Relaxed structures from a DFT study of O on C's site at the Si core of the 30° Shockley partial in SiC (F-43m)

They can include metastable forms and reference structures, such as a clean host or a free molecule. Learned potentials proposed many of the starting structures, and made any amorphous part.

The defect in the dipole's cell (C287OSi288, charge +1, net moment 1 μB), relaxed in r2SCAN:
576
Lattice="16.4965 -15.1155 0.7512 15.6266 15.1155 -0.6638 0 0 12.3218" pbc="T T T"
C 9.61 7.222 -0.265
Si 20.336 5.363 -0.178
C 20.321 7.235 -0.178
Si 11.405 7.849 -0.184
Si 22.092 7.869 -0.234
C 11.423 9.746 -0.162
C 16.854 2.2 -0.058
Si 13.272 2.824 -0.09
C 13.224 4.709 -0.14
C 18.572 4.721 -0.13
Si 15.003 5.338 -0.123
C 14.987 7.224 -0.132
Si 16.766 7.853 -0.131
C 16.771 9.738 -0.105
Si 13.22 10.369 -0.106
Si 18.548 10.365 -0.126
C 18.567 12.249 -0.073
Si 11.669 0.299 0.042
Si 16.936 0.316 0.031
C 13.265 12.261 -0.037
Si 15.066 12.898 -0.019
C 9.976 -0.363 0.116
Si 9.99 -2.251 0.229
Si 20.659 -2.183 0.19
C 22.523 -5.338 0.329
C 6.464 -5.386 0.45
Si 8.254 -4.811 0.364
Si 24.315 -4.699 0.411
C 8.275 -2.992 0.359
C 24.322 -2.747 0.377
Si 4.705 -2.233 0.546
Si 26.151 -2.179 0.659
C 4.733 -0.337 0.657
Si 3.046 0.318 0.743
C 31.676 -0.321 0.841
C 26.253 -0.283 0.927
Si 29.924 0.319 0.89
C 3.234 2.209 0.913
Si 5.057 2.817 0.975
Si 26.524 2.901 1.123
C 5.097 4.71 1.061
C 24.742 2.348 1.237
C 26.542 4.768 1.161
Si 6.904 5.31 1.195
C 7.368 -0.501 1.259
O 22.993 0.087 1.339
C 8.786 2.143 1.319
C 10.526 4.697 1.333
Si 22.994 5.402 1.278
C 22.984 7.263 1.29
Si 8.712 7.854 1.251
Si 10.566 2.806 1.387
Si 21.256 2.876 1.385
C 15.903 4.712 1.425
C 21.233 4.746 1.357
Si 12.314 5.331 1.384
Si 17.675 5.345 1.412
C 12.304 7.223 1.369
C 17.657 7.227 1.404
Si 14.092 7.851 1.406
Si 19.431 7.857 1.375
C 14.105 9.741 1.433
C 19.43 9.735 1.396
Si 15.892 10.37 1.446
Si 19.596 0.336 1.542
C 14.182 2.196 1.473
C 19.514 2.215 1.456
Si 15.949 2.829 1.471
C 15.931 12.26 1.508
Si 17.719 12.896 1.495
C 12.528 -0.325 1.62
C 17.853 -0.313 1.582
Si 9.001 0.267 1.572
Si 14.281 0.311 1.584
Si 24.705 0.545 1.571
C 14.397 -12.902 1.687
Si 16.184 -12.271 1.669
C 16.23 -10.381 1.729
Si 18.017 -9.756 1.743
Si 16.225 -4.717 1.742
C 16.183 -2.83 1.692
Si 12.612 -2.209 1.707
Si 17.951 -2.2 1.69
Si 12.692 -9.733 1.774
C 12.692 -7.854 1.794
C 18.033 -7.863 1.768
Si 14.468 -7.229 1.765
Si 19.822 -7.243 1.807
C 14.451 -5.345 1.754
C 19.818 -5.346 1.791
Si 10.89 -4.731 1.815
Si 21.609 -4.729 1.843
C 10.858 -2.851 1.781
C 21.586 -2.818 1.785
Si 7.359 -2.302 1.84
C 23.416 -7.894 1.927
Si 9.138 -7.241 1.892
C 9.126 -5.375 1.907
C 25.224 -5.349 1.984
Si 5.576 -4.759 2.006
C 5.589 -2.89 2.035
Si 23.424 -2.39 1.955
Si 27.027 -4.737 2.12
Si 5.796 0.273 2.114
C 27.061 -2.836 2.193
Si 28.882 -2.22 2.262
C 2.185 -0.325 2.275
Si 0.438 0.316 2.324
C 29.009 -0.323 2.403
Si 27.282 0.329 2.494
C 5.988 2.151 2.506
C 27.371 2.226 2.635
Si 25.663 5.391 2.725
Si 7.816 2.739 2.783
Si 23.887 2.962 2.812
C 7.813 4.657 2.772
C 23.876 4.805 2.805
Si 9.608 5.31 2.847
C 9.61 7.217 2.819
Si 22.094 7.874 2.847
C 22.161 2.231 2.921
C 13.22 4.706 2.941
Si 20.338 5.361 2.907
C 14.986 7.224 2.949
C 20.323 7.237 2.904
Si 11.404 7.848 2.898
C 11.42 9.747 2.92
C 11.484 2.182 2.969
C 16.857 2.2 3.022
Si 13.265 2.818 2.992
Si 18.614 2.84 2.994
C 18.574 4.72 2.951
Si 15.001 5.337 2.959
Si 16.767 7.854 2.95
C 16.776 9.742 2.975
Si 13.217 10.369 2.977
Si 18.557 10.37 2.955
C 13.256 12.263 3.046
C 18.598 12.26 3.006
C 15.197 -0.319 3.128
C 20.51 -0.311 3.09
Si 11.586 0.301 3.135
Si 16.946 0.316 3.108
Si 22.206 0.367 3.066
Si 15.056 12.897 3.062
C 17.055 -12.905 3.199
Si 13.528 -12.263 3.246
Si 18.854 -12.277 3.212
C 13.516 -2.839 3.246
Si 15.276 -2.205 3.219
C 9.792 -0.344 3.217
C 13.564 -10.375 3.299
C 18.903 -10.386 3.284
Si 20.7 -9.77 3.342
Si 15.346 -9.748 3.279
C 15.355 -7.86 3.301
Si 11.804 -7.232 3.347
Si 17.137 -7.235 3.304
C 11.789 -5.356 3.34
C 17.125 -5.345 3.291
Si 13.555 -4.722 3.294
Si 18.906 -4.722 3.312
C 18.867 -2.829 3.256
Si 9.946 -2.219 3.314
Si 20.641 -2.201 3.278
C 10.033 -7.863 3.405
C 20.72 -7.873 3.361
Si 22.515 -7.259 3.442
C 22.525 -5.351 3.415
C 6.456 -5.37 3.531
Si 24.336 -4.756 3.519
Si 8.219 -4.732 3.45
C 24.376 -2.864 3.518
C 8.18 -2.816 3.451
Si 4.766 -2.241 3.622
C 4.944 -0.349 3.714
Si 26.194 -2.212 3.75
Si 3.143 0.303 3.805
C 31.644 -0.322 3.924
Si 24.743 0.502 3.931
C 26.387 -0.325 4.024
Si 29.896 0.319 3.981
C 3.258 2.197 3.987
Si 5.071 2.806 4.049
C 5.102 4.704 4.134
Si 26.532 2.899 4.211
C 26.546 4.767 4.243
C 24.771 2.321 4.316
Si 6.906 5.307 4.273
Si 8.715 7.843 4.343
C 8.751 2.123 4.419
C 10.518 4.687 4.417
C 21.234 4.733 4.435
Si 22.992 5.397 4.366
C 22.983 7.259 4.369
C 19.514 2.206 4.535
Si 10.552 2.791 4.475
Si 21.262 2.856 4.478
C 15.903 4.711 4.505
Si 12.31 5.326 4.466
Si 17.675 5.343 4.492
C 12.302 7.219 4.45
C 17.656 7.225 4.485
Si 14.091 7.849 4.486
Si 19.429 7.855 4.456
C 14.105 9.74 4.512
C 19.427 9.732 4.48
Si 15.892 10.37 4.525
C 23.181 -0.3 4.57
Si 14.285 0.309 4.645
Si 19.595 0.325 4.636
C 14.184 2.195 4.551
Si 15.951 2.827 4.55
C 15.932 12.26 4.582
Si 17.721 12.897 4.566
Si 16.177 -12.271 4.75
C 12.536 -0.328 4.668
C 17.848 -0.318 4.662
C 14.387 -12.902 4.768
C 16.226 -10.381 4.81
Si 18.014 -9.754 4.824
C 18.031 -7.862 4.848
Si 14.466 -7.23 4.847
C 14.449 -5.346 4.836
Si 16.222 -4.72 4.824
C 10.858 -2.857 4.835
C 16.177 -2.833 4.774
Si 12.612 -2.213 4.774
Si 17.944 -2.204 4.771
Si 8.929 0.26 4.824
Si 12.692 -9.734 4.857
C 12.691 -7.855 4.877
Si 19.82 -7.241 4.887
C 19.816 -5.346 4.87
Si 10.891 -4.736 4.882
Si 21.605 -4.721 4.924
C 21.578 -2.82 4.857
Si 23.368 -2.179 4.912
C 23.418 -7.899 5.009
Si 9.137 -7.246 4.953
C 9.127 -5.381 4.952
C 25.233 -5.373 5.084
Si 5.572 -4.765 5.098
C 5.576 -2.899 5.148
Si 7.336 -2.295 5.101
Si 27.03 -4.743 5.212
C 27.067 -2.843 5.295
C 2.196 -0.323 5.319
Si 28.88 -2.214 5.354
Si 0.444 0.316 5.379
Si 5.719 0.29 5.367
C 28.99 -0.317 5.509
Si 27.236 0.337 5.593
C 5.955 2.176 5.605
C 7.34 -0.49 5.682
C 27.369 2.229 5.721
Si 25.656 5.39 5.805
Si 7.797 2.754 5.875
Si 23.894 2.903 5.879
C 7.808 4.666 5.855
C 23.881 4.774 5.878
Si 9.607 5.31 5.933
C 9.613 7.213 5.906
Si 22.091 7.864 5.927
C 11.501 2.183 6.048
C 22.16 2.22 6.001
C 13.223 4.709 6.021
C 18.572 4.716 6.03
Si 15.002 5.338 6.038
Si 20.338 5.353 5.985
C 14.986 7.224 6.029
C 20.321 7.229 5.982
Si 11.406 7.845 5.981
Si 16.765 7.853 6.03
C 11.426 9.742 6.004
Si 18.547 10.366 6.035
Si 22.247 0.34 6.1
C 16.855 2.197 6.102
Si 13.272 2.824 6.071
Si 18.614 2.834 6.074
C 16.77 9.739 6.056
Si 13.221 10.368 6.058
C 18.567 12.25 6.088
C 13.267 12.261 6.126
Si 15.067 12.898 6.142
C 15.181 -0.32 6.21
C 20.503 -0.308 6.177
Si 11.669 0.298 6.203
Si 16.939 0.313 6.19
C 17.058 -12.905 6.272
Si 13.524 -12.265 6.33
Si 18.858 -12.277 6.286
C 13.505 -2.836 6.328
C 18.86 -2.832 6.334
Si 15.268 -2.205 6.3
Si 20.632 -2.195 6.35
C 9.976 -0.364 6.277
C 13.564 -10.377 6.381
C 18.905 -10.386 6.359
Si 20.702 -9.772 6.418
Si 15.345 -9.749 6.36
C 15.355 -7.862 6.382
C 20.722 -7.872 6.44
Si 11.799 -7.229 6.428
Si 17.136 -7.236 6.385
C 11.779 -5.35 6.421
C 17.124 -5.347 6.372
Si 13.549 -4.72 6.375
Si 18.903 -4.722 6.391
Si 9.99 -2.252 6.39
C 10.023 -7.853 6.486
Si 22.517 -7.252 6.52
C 22.522 -5.34 6.492
Si 8.254 -4.813 6.524
C 8.274 -2.994 6.52
C 24.326 -2.771 6.524
C 6.463 -5.389 6.61
Si 24.319 -4.701 6.571
Si 4.705 -2.232 6.707
Si 26.153 -2.179 6.824
C 4.732 -0.337 6.818
Si 3.045 0.319 6.903
C 31.676 -0.321 7
C 26.297 -0.287 7.108
Si 29.922 0.318 7.051
C 3.234 2.21 7.074
Si 5.057 2.818 7.136
C 5.097 4.712 7.222
Si 26.522 2.898 7.289
C 26.544 4.768 7.323
C 7.368 -0.502 7.42
C 24.749 2.348 7.405
Si 6.904 5.313 7.356
Si 22.994 5.393 7.436
C 22.984 7.258 7.448
Si 8.71 7.864 7.416
C 8.786 2.142 7.481
Si 10.567 2.804 7.549
Si 21.268 2.852 7.547
C 10.527 4.695 7.497
C 21.235 4.732 7.514
Si 12.314 5.33 7.546
C 12.306 7.222 7.533
Si 19.43 7.858 7.532
C 23.09 -0.313 7.647
C 14.182 2.194 7.634
C 19.516 2.206 7.617
Si 15.949 2.827 7.631
C 15.903 4.711 7.585
Si 17.674 5.344 7.571
C 17.657 7.226 7.564
Si 14.093 7.851 7.568
C 14.106 9.742 7.596
C 19.429 9.736 7.555
Si 15.892 10.371 7.608
C 17.849 -0.318 7.744
Si 9.001 0.267 7.733
Si 14.283 0.31 7.744
Si 19.598 0.323 7.707
Si 24.728 0.531 7.746
C 15.931 12.261 7.669
Si 17.719 12.896 7.656
C 14.396 -12.902 7.847
Si 16.182 -12.272 7.829
Si 17.944 -2.204 7.85
C 12.529 -0.326 7.781
C 16.229 -10.382 7.89
Si 18.017 -9.756 7.904
Si 12.691 -9.734 7.936
C 18.032 -7.864 7.928
Si 14.466 -7.23 7.926
C 14.449 -5.346 7.915
C 19.813 -5.348 7.949
Si 16.222 -4.72 7.903
C 10.858 -2.852 7.942
C 16.177 -2.834 7.853
C 21.56 -2.825 7.935
Si 12.613 -2.21 7.868
C 12.691 -7.855 7.955
Si 19.82 -7.242 7.966
Si 10.89 -4.733 7.976
Si 21.599 -4.718 8.001
Si 7.359 -2.302 8
Si 23.335 -2.165 7.968
C 23.417 -7.89 8.089
Si 9.137 -7.244 8.052
C 9.126 -5.377 8.067
C 25.222 -5.334 8.146
Si 5.575 -4.76 8.165
C 5.589 -2.89 8.196
Si 27.028 -4.731 8.283
Si 5.796 0.273 8.274
C 27.064 -2.835 8.357
Si 28.884 -2.217 8.425
C 2.185 -0.325 8.436
Si 0.438 0.316 8.485
C 29.026 -0.322 8.572
Si 27.298 0.327 8.655
C 5.988 2.153 8.667
C 27.375 2.228 8.798
Si 7.816 2.741 8.944
C 7.814 4.661 8.932
Si 25.663 5.393 8.885
Si 23.89 2.96 8.97
C 23.876 4.807 8.966
Si 9.608 5.314 9.009
C 9.609 7.224 8.98
Si 22.094 7.875 9.005
C 11.485 2.181 9.13
C 22.162 2.235 9.088
Si 18.613 2.839 9.149
C 13.221 4.705 9.102
C 18.573 4.721 9.108
Si 15.002 5.336 9.119
Si 20.337 5.366 9.057
C 14.988 7.224 9.11
C 20.322 7.241 9.059
Si 11.405 7.851 9.059
Si 16.768 7.854 9.11
C 11.42 9.749 9.082
C 16.777 9.742 9.136
Si 13.217 10.371 9.138
Si 18.558 10.371 9.115
Si 22.222 0.347 9.189
C 16.856 2.2 9.182
Si 13.266 2.818 9.153
C 13.257 12.264 9.209
C 18.599 12.261 9.166
Si 15.056 12.898 9.224
C 15.197 -0.32 9.291
C 20.492 -0.306 9.277
Si 11.587 0.3 9.296
Si 16.947 0.315 9.27
C 17.055 -12.904 9.359
Si 13.529 -12.262 9.407
Si 18.854 -12.275 9.373
C 18.904 -10.384 9.445
Si 15.347 -9.747 9.44
C 13.517 -2.839 9.409
C 18.86 -2.83 9.417
Si 15.277 -2.205 9.381
Si 20.631 -2.195 9.432
C 9.793 -0.344 9.377
C 13.566 -10.374 9.46
Si 20.701 -9.765 9.502
C 15.356 -7.859 9.462
C 20.722 -7.866 9.521
Si 11.805 -7.231 9.508
Si 17.137 -7.234 9.465
C 11.789 -5.355 9.501
C 17.124 -5.345 9.452
Si 13.556 -4.721 9.456
Si 18.904 -4.72 9.471
Si 9.946 -2.219 9.475
C 10.033 -7.861 9.566
Si 22.517 -7.244 9.6
C 22.524 -5.33 9.57
Si 8.219 -4.731 9.611
Si 24.318 -4.68 9.647
C 8.181 -2.816 9.612
C 24.33 -2.741 9.603
C 6.456 -5.369 9.69
Si 4.767 -2.241 9.783
Si 26.18 -2.184 9.898
C 4.944 -0.348 9.874
Si 3.144 0.304 9.966
C 31.65 -0.322 10.089
Si 29.903 0.32 10.144
Si 24.779 0.543 10.11
C 3.258 2.198 10.148
C 26.415 -0.313 10.197
Si 5.072 2.808 10.209
C 5.104 4.707 10.295
Si 26.54 2.912 10.372
C 26.552 4.778 10.405
Si 6.906 5.313 10.432
C 24.78 2.355 10.49
Si 22.992 5.407 10.521
C 22.983 7.267 10.529
Si 8.709 7.866 10.493
C 8.752 2.124 10.579
Si 10.553 2.792 10.635
Si 21.249 2.893 10.608
C 10.519 4.689 10.577
C 21.228 4.758 10.587
Si 12.311 5.327 10.626
C 12.303 7.22 10.61
C 17.657 7.226 10.645
Si 14.092 7.849 10.647
Si 19.43 7.856 10.614
C 19.428 9.733 10.64
C 14.184 2.195 10.712
C 19.51 2.216 10.695
Si 15.951 2.828 10.71
C 15.904 4.712 10.666
Si 17.675 5.345 10.651
C 14.106 9.74 10.673
Si 15.893 10.37 10.686
C 15.933 12.26 10.743
Si 17.721 12.897 10.727
C 12.536 -0.328 10.83
C 17.847 -0.314 10.833
C 23.203 -0.252 10.788
Si 14.286 0.31 10.807
Si 19.588 0.333 10.789
C 14.391 -12.901 10.93
Si 16.179 -12.269 10.911
C 16.182 -2.831 10.938
Si 12.613 -2.212 10.936
Si 17.95 -2.2 10.935
C 16.228 -10.379 10.971
Si 18.016 -9.751 10.985
Si 12.696 -9.728 11.017
C 12.695 -7.85 11.038
C 18.034 -7.859 11.009
Si 14.469 -7.227 11.008
Si 19.823 -7.236 11.047
C 14.451 -5.343 10.998
C 19.82 -5.339 11.03
Si 10.892 -4.734 11.043
Si 16.225 -4.717 10.985
C 10.859 -2.856 10.997
C 21.582 -2.806 11.016
Si 8.93 0.26 10.985
Si 9.138 -7.242 11.113
C 9.128 -5.378 11.113
Si 21.607 -4.708 11.081
Si 23.359 -2.135 11.067
C 23.417 -7.889 11.166
C 25.22 -5.33 11.224
Si 5.573 -4.764 11.258
C 5.577 -2.899 11.309
Si 7.337 -2.295 11.262
Si 27.025 -4.73 11.366
C 27.057 -2.833 11.449
Si 28.876 -2.211 11.513
C 2.198 -0.323 11.481
Si 0.447 0.316 11.542
Si 5.719 0.29 11.528
C 28.996 -0.315 11.677
Si 27.245 0.344 11.748
C 7.34 -0.489 11.842
C 5.955 2.177 11.765
C 27.374 2.233 11.883
Si 7.797 2.755 12.034
Si 23.898 2.938 12.031
C 7.808 4.668 12.013
C 23.882 4.796 12.041
Si 25.66 5.401 11.964
C 22.141 2.302 12.136
Si 9.606 5.315 12.088
Si 22.196 0.477 12.158
C 11.501 2.183 12.208
Si 18.611 2.841 12.232
C 20.532 -0.287 12.35
C 17.059 -12.904 12.434
Si 18.859 -12.276 12.447
C 15.18 -0.318 12.374
Si 13.528 -12.262 12.491
C 13.567 -10.374 12.542
C 18.906 -10.385 12.52
Si 15.348 -9.747 12.521
C 15.359 -7.858 12.543
Si 17.14 -7.232 12.546
C 17.131 -5.341 12.533
Si 13.551 -4.717 12.536
C 13.507 -2.834 12.489
C 18.881 -2.82 12.501
Si 15.27 -2.203 12.462
Si 20.703 -9.771 12.579
C 20.723 -7.87 12.6
C 10.026 -7.845 12.647
Si 11.802 -7.225 12.589
C 11.781 -5.347 12.582
Si 18.913 -4.715 12.553
Si 22.518 -7.252 12.68
